Relaxed structures from a DFT study of Ni(iPr-amd)2 adsorbed on Ni/Si-terminated NiSi(111) precovered with 2.6 Si per nm²

They can include metastable forms and reference structures, such as a clean host or a free molecule. Learned potentials proposed many of the starting structures, and made any amorphous part.

A slab (C16H34N4Ni57Si68), relaxed in rev-vdW-DF2 with the first 68 atoms held:
179
Lattice="12.7812 0 0 -2.3901 12.0786 0 0 0 27.5" pbc="T T F"
Si 12.391 1.375 6
Si 5.402 4.395 6
Si 11.195 7.415 6
Si 4.207 10.434 6
Ni 7.761 0.351 6.214
Ni 0.773 3.371 6.214
Ni 6.566 6.391 6.214
Ni -0.422 9.41 6.214
Si 2.795 2.331 6.349
Si 8.588 5.351 6.349
Si 1.6 8.37 6.349
Si 7.393 11.39 6.349
Si 8.068 2.721 6.425
Si 1.08 5.741 6.425
Si 6.873 8.76 6.425
Si -0.115 11.78 6.425
Ni 10.09 1.681 6.56
Ni 3.102 4.701 6.56
Ni 8.895 7.721 6.56
Ni 1.907 10.74 6.56
Si 5.46 0.657 6.774
Si 11.253 3.677 6.774
Si 4.265 6.697 6.774
Si 10.058 9.716 6.774
Ni 4.741 2.824 7.511
Ni 10.534 5.844 7.511
Ni 3.546 8.863 7.511
Ni 9.339 11.883 7.511
Ni 1.213 1.257 7.78
Ni 7.007 4.277 7.78
Ni 0.018 7.296 7.78
Ni 5.811 10.316 7.78
Si 7.483 0.404 8.517
Si 0.494 3.424 8.517
Si 6.288 6.443 8.517
Si -0.701 9.463 8.517
Ni 8.646 2.4 8.731
Ni 1.658 5.42 8.731
Ni 7.451 8.439 8.731
Ni 0.463 11.459 8.731
Si 10.668 1.36 8.866
Si 3.16 1.75 8.942
Si 3.68 4.379 8.866
Si 8.953 4.77 8.942
Si 9.473 7.399 8.866
Si 1.965 7.789 8.942
Si 2.485 10.419 8.866
Si 7.758 10.809 8.942
Ni 5.182 0.71 9.077
Ni 10.975 3.73 9.077
Ni 3.987 6.749 9.077
Ni 9.78 9.769 9.077
Si 6.345 2.706 9.291
Si -0.643 5.725 9.291
Si 5.15 8.745 9.291
Si -1.838 11.765 9.291
Ni -0.167 1.853 10.028
Ni 5.627 4.873 10.028
Ni -1.362 7.892 10.028
Ni 4.432 10.912 10.028
Ni 9.087 0.286 10.296
Ni 2.099 3.305 10.296
Ni 7.892 6.325 10.296
Ni 0.903 9.345 10.296
Si 8.368 2.453 11.033
Si 1.38 5.472 11.033
Si 7.173 8.492 11.033
Si 0.185 11.512 11.033
Ni 9.542 4.423 11.24
Ni 2.545 7.491 11.22
Ni 8.332 10.493 11.248
Ni 3.73 1.428 11.268
Si 5.744 0.38 11.415
Si 11.037 0.792 11.45
Si 4.569 6.431 11.389
Si 9.834 6.8 11.441
Si 10.312 9.413 11.407
Si 11.572 3.373 11.469
Si 4.035 3.792 11.467
Si 2.842 9.841 11.463
Ni 6.045 2.763 11.625
Ni -0.938 5.756 11.593
Ni 4.869 8.801 11.614
Ni -2.105 11.822 11.629
Si 1.422 1.768 11.811
Si 7.238 4.749 11.784
Si 0.266 7.728 11.787
Si 6.04 10.794 11.793
Ni -0.499 9.853 12.438
Ni 7.689 0.904 12.531
Ni 6.507 6.927 12.542
Ni 0.733 3.915 12.57
Ni 2.972 5.339 12.72
Ni 8.711 8.29 12.82
Ni 1.721 11.343 12.839
Ni 9.944 2.283 12.851
Si 2.231 7.47 13.545
Si 3.308 1.479 13.581
Si 9.212 4.411 13.557
Si 8.02 10.434 13.585
Ni 11.425 0.383 13.699
Ni 10.257 6.434 13.726
Ni 3.239 9.5 13.746
Ni 4.369 3.453 13.85
Ni 1.014 1.243 13.94
Si 4.905 5.764 13.921
Si 6.201 2.169 13.979
Ni 6.821 4.555 13.976
Si -0.774 5.096 13.957
Ni -0.118 7.523 14.007
Si 5.045 8.202 13.994
Si 10.745 8.712 13.994
Ni 5.62 10.597 13.983
Si -1.956 11.09 13.95
Si 3.719 11.816 13.952
Si 9.216 0.477 14.281
Si 12.132 2.681 14.284
Si 8.037 6.514 14.339
Si 0.958 9.615 14.323
Si 1.477 5.409 14.498
Si 8.363 2.64 14.881
Si 7.19 8.687 14.947
Si 0.1 11.774 14.99
Si 2.568 3.487 15.396
Ni 0.887 2.198 16.178
H 2.637 11.674 16.258
H 5.106 4.079 16.372
H 10.658 1.635 16.501
H 4.709 1.291 16.716
H 4.036 6.418 16.672
N 2.33 0.1 16.767
H 8.857 11.216 16.938
H -0.637 9.659 17.014
C 4.761 0.259 17.096
N 3.214 3.895 17.085
H -0.477 5.667 17.076
H 5.757 6.199 17.052
N 0.093 0.441 17.202
C -1.313 11.68 17.229
C 4.593 4.392 17.3
H 9.482 0.653 17.396
C 10.494 1.082 17.435
C 4.737 5.921 17.362
H 10.415 9.796 17.411
H 11.801 3.289 17.612
N 1.038 3.485 17.645
C -1.373 10.221 17.609
C 9.133 12.053 17.613
C 1.052 11.917 17.72
H 5.579 0.19 17.829
C 2.162 4.111 17.931
H 1.112 10.828 17.927
C -0.671 5.314 18.101
C -0.27 3.84 18.244
H 10.524 1.791 18.275
H 11.029 5.411 18.287
H 5.308 2.616 18.351
C 5.344 3.707 18.445
H 6.401 4.016 18.404
H 4.575 6.326 18.371
H 2.267 6.119 18.671
H -1.137 10.062 18.673
H 3.071 1.654 18.843
H -0.152 5.981 18.803
C 3.161 0.575 19.031
C 2.303 5.091 19.064
C 9.066 11.572 19.071
H 9.627 10.653 19.268
H 8.014 11.381 19.33
H 4.962 3.978 19.441
H 2.223 0.234 19.495
H 3.265 4.966 19.57
H 11.828 0.279 19.745
H 3.978 0.401 19.747
H -0.071 2.26 19.72
C -0.444 3.292 19.666
H 1.511 4.974 19.803
H 11.27 3.292 19.936
H 0.083 3.885 20.426

A slab (C16H34N4Ni57Si68), relaxed in rev-vdW-DF2 with the first 68 atoms held:
179
Lattice="12.7812 0 0 -2.3901 12.0786 0 0 0 27.5" pbc="T T F"
Si 12.391 1.375 6
Si 5.402 4.395 6
Si 11.195 7.415 6
Si 4.207 10.434 6
Ni 7.761 0.351 6.214
Ni 0.773 3.371 6.214
Ni 6.566 6.391 6.214
Ni -0.422 9.41 6.214
Si 2.795 2.331 6.349
Si 8.588 5.351 6.349
Si 1.6 8.37 6.349
Si 7.393 11.39 6.349
Si 8.068 2.721 6.425
Si 1.08 5.741 6.425
Si 6.873 8.76 6.425
Si -0.115 11.78 6.425
Ni 10.09 1.681 6.56
Ni 3.102 4.701 6.56
Ni 8.895 7.721 6.56
Ni 1.907 10.74 6.56
Si 5.46 0.657 6.774
Si 11.253 3.677 6.774
Si 4.265 6.697 6.774
Si 10.058 9.716 6.774
Ni 4.741 2.824 7.511
Ni 10.534 5.844 7.511
Ni 3.546 8.863 7.511
Ni 9.339 11.883 7.511
Ni 1.213 1.257 7.78
Ni 7.007 4.277 7.78
Ni 0.018 7.296 7.78
Ni 5.811 10.316 7.78
Si 7.483 0.404 8.517
Si 0.494 3.424 8.517
Si 6.288 6.443 8.517
Si -0.701 9.463 8.517
Ni 8.646 2.4 8.731
Ni 1.658 5.42 8.731
Ni 7.451 8.439 8.731
Ni 0.463 11.459 8.731
Si 10.668 1.36 8.866
Si 3.16 1.75 8.942
Si 3.68 4.379 8.866
Si 8.953 4.77 8.942
Si 9.473 7.399 8.866
Si 1.965 7.789 8.942
Si 2.485 10.419 8.866
Si 7.758 10.809 8.942
Ni 5.182 0.71 9.077
Ni 10.975 3.73 9.077
Ni 3.987 6.749 9.077
Ni 9.78 9.769 9.077
Si 6.345 2.706 9.291
Si -0.643 5.725 9.291
Si 5.15 8.745 9.291
Si -1.838 11.765 9.291
Ni -0.167 1.853 10.028
Ni 5.627 4.873 10.028
Ni -1.362 7.892 10.028
Ni 4.432 10.912 10.028
Ni 9.087 0.286 10.296
Ni 2.099 3.305 10.296
Ni 7.892 6.325 10.296
Ni 0.903 9.345 10.296
Si 8.368 2.453 11.033
Si 1.38 5.472 11.033
Si 7.173 8.492 11.033
Si 0.185 11.512 11.033
Ni 3.739 1.423 11.238
Ni 9.532 4.448 11.245
Ni 2.542 7.468 11.246
Ni 8.33 10.494 11.28
Si 5.76 0.373 11.421
Si 11.03 0.781 11.446
Si 11.54 3.385 11.428
Si 4.542 6.404 11.411
Si 9.848 6.805 11.443
Si 10.348 9.428 11.403
Si 2.849 9.836 11.45
Si 4.038 3.795 11.452
Ni 6.058 2.748 11.598
Ni -0.923 5.767 11.608
Ni 4.875 8.8 11.614
Ni -2.119 11.806 11.599
Si 1.444 1.727 11.797
Si 7.243 4.736 11.799
Si 0.252 7.758 11.793
Si 6.047 10.789 11.814
Ni 0.701 3.903 12.542
Ni 6.493 6.895 12.491
Ni -0.487 9.927 12.515
Ni 7.704 0.897 12.559
Ni 8.741 8.333 12.744
Ni 9.915 2.302 12.822
Ni 2.919 5.316 12.822
Ni 1.729 11.352 12.817
Si 3.454 1.442 13.576
Si 9.206 4.509 13.579
Si 2.255 7.475 13.592
Ni 11.47 0.432 13.7
Ni 4.474 3.49 13.731
Ni 3.286 9.508 13.726
Si 8.083 10.41 13.709
Ni 10.242 6.53 13.758
Ni 1.053 1.601 14.003
Si 6.266 2.205 13.987
Si 11.9 2.771 14.033
Ni 6.857 4.652 14.011
Si -0.722 5.233 13.991
Si 4.92 5.806 13.999
Ni -0.16 7.642 13.991
Si 5.122 8.226 13.977
Si 10.682 8.829 14.015
Ni 5.65 10.635 14.023
Si -1.856 11.268 13.953
Si 3.721 11.832 13.995
Si 9.268 0.502 14.322
Si 2.25 3.563 14.341
Si 1.054 9.606 14.317
Si 7.963 6.76 14.351
Si 8.416 2.678 14.883
Si 1.409 5.745 14.98
Si 0.245 11.803 15.002
Si 7.052 8.854 15.255
H 9.018 11.539 16.345
H 10.265 4.832 16.411
H 4.506 10.623 16.553
H 6.697 4.639 16.73
H 4.082 8.306 16.786
H -0.079 7.563 17.072
N 6.691 9.035 17.143
H -1.429 10.816 17.149
H 6.955 11.074 17.188
H 12.371 0.634 17.251
C 9.455 11.749 17.331
H 5.068 4.85 17.394
N 9.963 9.303 17.441
C 10.044 4.709 17.48
H 4.222 6.683 17.497
H -0.115 9.286 17.48
H 8.955 4.609 17.581
C 4.513 7.732 17.619
C 5.999 7.878 17.633
Ni 8.413 8.13 17.645
C 4.874 10.805 17.572
C 6.118 4.669 17.665
C 10.776 8.262 17.681
C 6.329 10.363 17.747
H 4.823 11.892 17.741
H 10.507 3.77 17.822
N 10.044 7.16 17.792
C -0.507 8.304 17.767
C 10.434 10.662 17.752
N 6.908 7.028 17.992
H 6.176 3.675 18.136
H -1.102 5.926 18.071
H 8.649 11.871 18.069
C 10.591 5.896 18.266
H 4.198 10.323 18.293
C 6.683 5.715 18.625
H 4.066 8.108 18.555
H -0.155 8.06 18.782
H 7.69 5.383 18.907
C 6.72 10.378 19.223
C -1.985 10.84 19.234
H 7.766 10.067 19.363
H -1.618 11.863 19.411
H -1.206 10.138 19.561
H 6.592 11.39 19.635
H 4.819 6.083 19.727
C 10.403 5.751 19.782
H 6.079 9.695 19.804
C 5.874 5.847 19.919
H 9.908 10.682 19.866
H 10.831 4.802 20.138
H 9.336 5.77 20.052
H 10.894 6.578 20.317
H 5.908 4.892 20.463
H 6.298 6.627 20.569

A slab (C16H34N4Ni57Si68), relaxed in rev-vdW-DF2 with the first 68 atoms held:
179
Lattice="12.7812 0 0 -2.3901 12.0786 0 0 0 27.5" pbc="T T F"
Si 12.391 1.375 6
Si 5.402 4.395 6
Si 11.195 7.415 6
Si 4.207 10.434 6
Ni 7.761 0.351 6.214
Ni 0.773 3.371 6.214
Ni 6.566 6.391 6.214
Ni -0.422 9.41 6.214
Si 2.795 2.331 6.349
Si 8.588 5.351 6.349
Si 1.6 8.37 6.349
Si 7.393 11.39 6.349
Si 8.068 2.721 6.425
Si 1.08 5.741 6.425
Si 6.873 8.76 6.425
Si -0.115 11.78 6.425
Ni 10.09 1.681 6.56
Ni 3.102 4.701 6.56
Ni 8.895 7.721 6.56
Ni 1.907 10.74 6.56
Si 5.46 0.657 6.774
Si 11.253 3.677 6.774
Si 4.265 6.697 6.774
Si 10.058 9.716 6.774
Ni 4.741 2.824 7.511
Ni 10.534 5.844 7.511
Ni 3.546 8.863 7.511
Ni 9.339 11.883 7.511
Ni 1.213 1.257 7.78
Ni 7.007 4.277 7.78
Ni 0.018 7.296 7.78
Ni 5.811 10.316 7.78
Si 7.483 0.404 8.517
Si 0.494 3.424 8.517
Si 6.288 6.443 8.517
Si -0.701 9.463 8.517
Ni 8.646 2.4 8.731
Ni 1.658 5.42 8.731
Ni 7.451 8.439 8.731
Ni 0.463 11.459 8.731
Si 10.668 1.36 8.866
Si 3.16 1.75 8.942
Si 3.68 4.379 8.866
Si 8.953 4.77 8.942
Si 9.473 7.399 8.866
Si 1.965 7.789 8.942
Si 2.485 10.419 8.866
Si 7.758 10.809 8.942
Ni 5.182 0.71 9.077
Ni 10.975 3.73 9.077
Ni 3.987 6.749 9.077
Ni 9.78 9.769 9.077
Si 6.345 2.706 9.291
Si -0.643 5.725 9.291
Si 5.15 8.745 9.291
Si -1.838 11.765 9.291
Ni -0.167 1.853 10.028
Ni 5.627 4.873 10.028
Ni -1.362 7.892 10.028
Ni 4.432 10.912 10.028
Ni 9.087 0.286 10.296
Ni 2.099 3.305 10.296
Ni 7.892 6.325 10.296
Ni 0.903 9.345 10.296
Si 8.368 2.453 11.033
Si 1.38 5.472 11.033
Si 7.173 8.492 11.033
Si 0.185 11.512 11.033
Ni 9.541 4.446 11.224
Ni 8.331 10.485 11.222
Ni 3.735 1.437 11.251
Ni 2.55 7.483 11.257
Si 5.743 0.365 11.429
Si 11.525 3.379 11.406
Si 4.536 6.42 11.425
Si 10.348 9.431 11.42
Si 11.021 0.776 11.458
Si 4.03 3.813 11.464
Si 9.82 6.817 11.486
Si 2.874 9.824 11.51
Ni 6.054 2.753 11.605
Ni -0.923 5.781 11.609
Ni -2.127 11.806 11.601
Ni 4.91 8.792 11.666
Si 1.45 1.715 11.789
Si 7.274 4.706 11.772
Si 0.234 7.778 11.805
Si 6.029 10.814 11.765
Ni 6.518 6.824 12.435
Ni 7.684 0.906 12.547
Ni 0.693 3.866 12.47
Ni -0.489 9.945 12.569
Ni 9.913 2.311 12.821
Ni 1.729 11.337 12.847
Ni 2.927 5.331 12.862
Ni 8.684 8.336 12.877
Si 2.21 7.471 13.539
Si 8.026 10.488 13.549
Si 3.446 1.464 13.581
Si 9.236 4.478 13.567
Ni 11.457 0.467 13.728
Ni 4.449 3.495 13.738
Ni 10.249 6.516 13.771
Si 6.367 8.573 13.852
Ni 3.348 9.471 13.853
Ni 1.042 1.581 13.993
Si 6.251 2.203 14.005
Si 11.914 2.788 14.014
Ni 6.836 4.571 13.97
Si -0.708 5.221 13.959
Si 4.95 5.827 14.018
Ni -0.135 7.659 14.023
Si 10.681 8.827 14.022
Ni 5.67 10.732 13.951
Si -1.914 11.264 13.978
Si 3.714 11.839 14.006
Si 9.252 0.563 14.339
Si 2.173 3.589 14.325
Si 7.996 6.556 14.403
Si 1.076 9.655 14.415
Si 0.191 11.827 14.94
Si 8.4 2.735 14.952
Si 1.384 5.747 14.963
Si 4.497 7.955 15.236
Ni 2.269 8.152 15.805
H 3.64 4.614 16.3
H 7.247 9.748 16.491
H 6.686 7.197 16.558
H -1.541 10.004 16.634
N 1.466 6.352 16.714
H 2.881 11.883 16.735
H -0.461 4.564 16.822
N 5.038 8.334 16.931
H 8.439 8.563 17.062
H 10.973 5.652 17.242
H 4.214 6.047 17.196
C 0.119 6.622 17.212
C 3.607 5.136 17.266
H 10.491 7.687 17.256
C 6.401 7.918 17.347
C 7.465 9.023 17.29
N 2.969 9.258 17.326
H 1.124 10.119 17.325
N -0.194 7.842 17.401
C -0.755 5.414 17.455
C 4.239 9.192 17.646
C 2.195 5.472 17.709
C -1.714 9.721 17.682
C 2.457 11.719 17.738
H 3.952 0.278 17.824
H 1.629 4.521 17.773
C -1.534 8.216 17.873
C 2.04 10.253 17.919
H 4.067 4.464 18.007
H 10.052 10.036 17.959
H 5.415 10.897 18.147
H 7.565 9.573 18.237
H -0.998 10.275 18.307
H -0.689 5.084 18.504
H 3.188 12.071 18.479
H 5.752 6.285 18.65
C 6.46 7.122 18.655
C 4.899 10.076 18.672
H 7.474 6.705 18.76
H 2.776 7.09 19.024
C 2.227 6.139 19.083
C 11.029 7.849 19.347
H 5.649 9.532 19.251
H 1.227 8.897 19.4
C 1.644 9.911 19.36
H 4.181 10.511 19.366
H 1.223 6.349 19.479
H 11.082 6.768 19.529
H 6.264 7.731 19.55
H 10.036 8.197 19.67
H 0.87 10.616 19.701
H 2.742 5.478 19.797
H -0.999 8.345 19.978
H 2.479 9.971 20.073

A slab (Ni56Si68), relaxed in rev-vdW-DF2 with the first 68 atoms held:
124
Lattice="12.7812 0 0 -2.3901 12.0786 0 0 0 27.5" pbc="T T F"
Si 12.391 1.375 6
Si 5.402 4.395 6
Si 11.195 7.415 6
Si 4.207 10.434 6
Ni 7.761 0.351 6.214
Ni 0.773 3.371 6.214
Ni 6.566 6.391 6.214
Ni -0.422 9.41 6.214
Si 2.795 2.331 6.349
Si 8.588 5.351 6.349
Si 1.6 8.37 6.349
Si 7.393 11.39 6.349
Si 8.068 2.721 6.425
Si 1.08 5.741 6.425
Si 6.873 8.76 6.425
Si -0.115 11.78 6.425
Ni 10.09 1.681 6.56
Ni 3.102 4.701 6.56
Ni 8.895 7.721 6.56
Ni 1.907 10.74 6.56
Si 5.46 0.657 6.774
Si 11.253 3.677 6.774
Si 4.265 6.697 6.774
Si 10.058 9.716 6.774
Ni 4.741 2.824 7.511
Ni 10.534 5.844 7.511
Ni 3.546 8.863 7.511
Ni 9.339 11.883 7.511
Ni 1.213 1.257 7.78
Ni 7.007 4.277 7.78
Ni 0.018 7.296 7.78
Ni 5.811 10.316 7.78
Si 7.483 0.404 8.517
Si 0.494 3.424 8.517
Si 6.288 6.443 8.517
Si -0.701 9.463 8.517
Ni 8.646 2.4 8.731
Ni 1.658 5.42 8.731
Ni 7.451 8.439 8.731
Ni 0.463 11.459 8.731
Si 10.668 1.36 8.866
Si 3.16 1.75 8.942
Si 3.68 4.379 8.866
Si 8.953 4.77 8.942
Si 9.473 7.399 8.866
Si 1.965 7.789 8.942
Si 2.485 10.419 8.866
Si 7.758 10.809 8.942
Ni 5.182 0.71 9.077
Ni 10.975 3.73 9.077
Ni 3.987 6.749 9.077
Ni 9.78 9.769 9.077
Si 6.345 2.706 9.291
Si -0.643 5.725 9.291
Si 5.15 8.745 9.291
Si -1.838 11.765 9.291
Ni -0.167 1.853 10.028
Ni 5.627 4.873 10.028
Ni -1.362 7.892 10.028
Ni 4.432 10.912 10.028
Ni 9.087 0.286 10.296
Ni 2.099 3.305 10.296
Ni 7.892 6.325 10.296
Ni 0.903 9.345 10.296
Si 8.368 2.453 11.033
Si 1.38 5.472 11.033
Si 7.173 8.492 11.033
Si 0.185 11.512 11.033
Ni 3.741 1.425 11.236
Ni 9.54 4.441 11.215
Ni 2.547 7.467 11.227
Ni 8.329 10.483 11.26
Si 5.762 0.365 11.441
Si 11.03 0.772 11.444
Si 11.545 3.386 11.422
Si 4.05 3.79 11.435
Si 4.55 6.415 11.422
Si 10.353 9.423 11.43
Si 9.83 6.81 11.473
Si 2.859 9.816 11.487
Ni 6.068 2.753 11.603
Ni -0.919 5.771 11.602
Ni 4.877 8.8 11.609
Ni -2.121 11.798 11.6
Si 1.444 1.72 11.8
Si 7.252 4.75 11.79
Si 0.232 7.774 11.795
Si 6.034 10.809 11.776
Ni 0.702 3.893 12.534
Ni 6.497 6.914 12.541
Ni -0.479 9.947 12.549
Ni 7.699 0.924 12.583
Ni 9.925 2.309 12.804
Ni 2.913 5.284 12.782
Ni 8.742 8.331 12.846
Ni 1.741 11.326 12.826
Si 9.232 4.491 13.547
Si 2.287 7.456 13.526
Si 3.455 1.435 13.567
Si 7.97 10.39 13.633
Ni 11.478 0.431 13.689
Ni 4.46 3.486 13.716
Ni 10.277 6.515 13.757
Ni 3.383 9.446 13.821
Si 5.623 8.526 13.928
Ni 1.073 1.597 14.01
Si 6.238 2.2 14.003
Si 11.918 2.756 14.025
Ni 6.832 4.588 13.977
Si -0.73 5.192 13.993
Si 4.894 5.794 14.019
Ni -0.096 7.629 14.022
Ni 5.664 10.761 13.964
Si -1.887 11.252 13.998
Si 3.695 11.839 14.029
Si 10.709 8.82 14.053
Si 9.315 0.543 14.33
Si 2.255 3.581 14.343
Si 8.005 6.6 14.352
Si 1.089 9.603 14.351
Si 8.409 2.684 14.859
Si 1.417 5.749 14.922
Si 0.237 11.774 14.949
Si 3.972 7.544 15.435
